Relaxed surfaces of TiC6 (R-3m)

Miller indices refer to the conventional cell with roughly a = 4.3 Å, c = 10.8 Å. A slab's termination, or an adsorbate's site, needn't be the most stable one. Unless it was free, the lattice is the bulk crystal's, which may come from another functional.

A (0001) slab (24 C and 4 Ti atoms, net moment 0.6 μB), relaxed in r2SCAN with the first 14 atoms held:
28
Lattice="4.359 0 0 -2.1795 3.775 0 0 0 27.5215" pbc="T T F"
C 1.453 0 11.013
C 2.906 0 11.013
C -0.727 1.258 11.013
C 0.727 1.258 11.013
C -1.453 2.517 11.013
C 1.453 2.517 11.013
Ti 0 2.517 12.845
C 1.453 0 14.677
C 2.906 0 14.677
C -0.726 1.258 14.677
C 0.726 1.258 14.677
C -1.453 2.517 14.677
C 1.453 2.517 14.677
Ti 2.18 1.258 16.508
C 1.45 0 7.303
C 2.909 0 7.303
C -0.725 1.256 7.303
C 0.725 1.256 7.303
C -1.455 2.519 7.303
C 1.455 2.519 7.303
Ti 0 0 9.205
C -0.725 1.258 18.347
C 0.725 1.258 18.347
C -1.453 2.518 18.347
C 1.453 2.518 18.347
C -0.728 3.774 18.347
C 0.728 3.774 18.347
Ti 0 0 20.093

A (10-17) slab (96 C and 16 Ti atoms, net moment 2.3 μB), relaxed in r2SCAN:
112
Lattice="4.359 0 0 0 19.0796 0 0 0 26.2969" pbc="T T F"
C 0.734 18.337 7.749
C 3.625 18.337 7.749
C 1.469 17.083 7.846
C 2.89 17.083 7.846
C 1.456 0.485 7.988
C 2.903 0.485 7.988
C 1.48 8.603 8.233
C 2.879 8.603 8.233
C 0.724 9.808 8.329
C 3.635 9.808 8.329
C 0.719 1.633 8.475
C 3.64 1.633 8.475
C 1.461 10.997 8.729
C 2.898 10.997 8.729
Ti 0 16.324 9.044
C 1.451 2.711 9.081
C 2.909 2.711 9.081
Ti 2.18 6.831 9.077
C 0.728 12.128 9.221
C 3.631 12.128 9.221
Ti 0 8.078 9.614
Ti 2.18 18.209 9.616
C 0.717 3.79 9.659
C 3.642 3.79 9.659
C 1.463 13.251 9.717
C 2.896 13.251 9.717
C 1.452 4.9 10.226
C 2.907 4.9 10.226
C 0.728 14.388 10.243
C 3.631 14.388 10.243
Ti 0 1.71 10.704
C 0.73 6.03 10.777
C 3.629 6.03 10.777
C 1.45 15.467 10.879
C 2.909 15.467 10.879
Ti 2.18 11.391 10.996
C 0.734 16.704 11.192
C 3.625 16.704 11.192
C 1.453 7.204 11.265
C 2.906 7.204 11.265
C 1.452 17.847 11.741
C 2.907 17.847 11.741
C 0.73 8.358 11.782
C 3.629 8.358 11.782
C 0.729 19.062 12.072
C 3.63 19.062 12.072
C 1.455 9.537 12.208
C 2.904 9.537 12.208
Ti 2.18 5.27 12.425
Ti 0 14.767 12.46
C 1.451 1.152 12.553
C 2.908 1.152 12.553
C 0.731 10.695 12.71
C 3.629 10.695 12.71
C 0.719 2.3 13.048
C 3.64 2.3 13.048
C 1.46 11.825 13.249
C 2.899 11.825 13.249
C 1.449 3.43 13.586
C 2.91 3.43 13.586
C 0.729 12.973 13.744
C 3.63 12.973 13.744
Ti 2.18 18.437 13.837
Ti 0 8.855 13.872
C 0.725 4.588 14.089
C 3.634 4.588 14.089
C 1.451 14.142 14.225
C 2.908 14.142 14.225
C 1.45 5.767 14.515
C 2.909 5.767 14.515
C 0.727 15.358 14.555
C 3.632 15.358 14.555
C 0.727 6.921 15.032
C 3.632 6.921 15.032
C 1.445 16.5 15.104
C 2.914 16.5 15.104
Ti 0 2.734 15.301
C 0.73 17.738 15.418
C 3.629 17.738 15.418
C 1.45 8.095 15.52
C 2.909 8.095 15.52
Ti 2.18 12.414 15.593
C 0.727 9.225 16.071
C 3.632 9.225 16.071
C 1.451 18.817 16.054
C 2.908 18.817 16.054
C 0.717 0.874 16.579
C 3.642 0.874 16.579
C 1.462 10.335 16.638
C 2.897 10.335 16.638
Ti 2.18 6.047 16.683
Ti 0 14.995 16.681
C 1.452 1.997 17.076
C 2.907 1.997 17.076
Ti 0 7.294 17.22
C 0.729 11.414 17.216
C 3.63 11.414 17.216
Ti 2.18 16.881 17.253
C 0.718 3.128 17.568
C 3.641 3.128 17.568
C 1.46 12.492 17.821
C 2.899 12.492 17.821
C 1.456 4.317 17.968
C 2.903 4.317 17.968
C 0.7 5.521 18.064
C 3.659 5.521 18.064
C 0.724 13.64 18.309
C 3.636 13.64 18.309
C 1.446 14.867 18.548
C 2.913 14.867 18.548
C 0.71 16.122 18.451
C 3.649 16.122 18.451

A (01-15) slab (72 C and 12 Ti atoms, net moment 5.5 μB), relaxed in r2SCAN:
84
Lattice="4.359 0 0 0 14.561 0 0 0 26.0968" pbc="T T F"
C 0.691 12.61 7.87
C 3.668 12.61 7.87
C 1.455 11.429 8.073
C 2.904 11.429 8.073
Ti 0 14.424 8.245
C 0.71 4.294 8.344
C 3.649 4.294 8.344
C 1.451 3.052 8.56
C 2.908 3.052 8.56
C 0.726 10.293 8.576
C 3.633 10.293 8.576
C 0.736 1.927 9.126
C 3.623 1.927 9.126
C 1.455 9.227 9.2
C 2.904 9.227 9.2
Ti 2.18 5.172 9.466
C 1.456 0.851 9.798
C 2.903 0.851 9.798
C 0.719 8.177 9.846
C 3.64 8.177 9.846
Ti 0 3.668 10.326
Ti 2.18 11.292 10.26
C 0.724 14.33 10.43
C 3.635 14.33 10.43
C 1.449 7.116 10.503
C 2.91 7.116 10.503
C 0.729 6.079 11.217
C 3.63 6.079 11.217
C 1.451 13.295 11.153
C 2.908 13.295 11.153
C 1.445 4.921 11.736
C 2.914 4.921 11.736
C 0.725 12.23 11.811
C 3.634 12.23 11.811
Ti 2.18 0.789 12.011
Ti 0 8.063 12.101
C 0.726 3.886 12.48
C 3.633 3.886 12.48
C 1.451 11.161 12.475
C 2.908 11.161 12.475
C 1.454 2.755 13.028
C 2.905 2.755 13.028
C 0.726 10.056 13.069
C 3.633 10.056 13.069
C 0.728 1.649 13.622
C 3.631 1.649 13.622
C 1.453 8.924 13.617
C 2.906 8.924 13.617
Ti 2.18 4.748 13.996
Ti 0 12.021 14.085
C 1.454 0.581 14.285
C 2.905 0.581 14.285
C 0.734 7.89 14.36
C 3.625 7.89 14.36
C 1.45 6.731 14.88
C 2.909 6.731 14.88
C 0.728 14.076 14.944
C 3.631 14.076 14.944
C 0.73 5.694 15.594
C 3.629 5.694 15.594
C 1.456 13.041 15.666
C 2.904 13.041 15.666
Ti 0 1.518 15.837
Ti 2.18 9.142 15.771
C 1.461 4.633 16.251
C 2.898 4.633 16.251
C 0.723 11.96 16.299
C 3.636 11.96 16.299
Ti 0 7.638 16.63
C 0.724 3.583 16.897
C 3.635 3.583 16.897
C 1.443 10.883 16.97
C 2.916 10.883 16.97
C 1.453 2.517 17.521
C 2.906 2.517 17.521
C 0.728 9.758 17.537
C 3.631 9.758 17.537
C 1.469 8.516 17.752
C 2.89 8.516 17.752
Ti 2.18 12.947 17.851
C 0.724 1.381 18.024
C 3.635 1.381 18.024
C 1.488 0.2 18.227
C 2.871 0.2 18.227
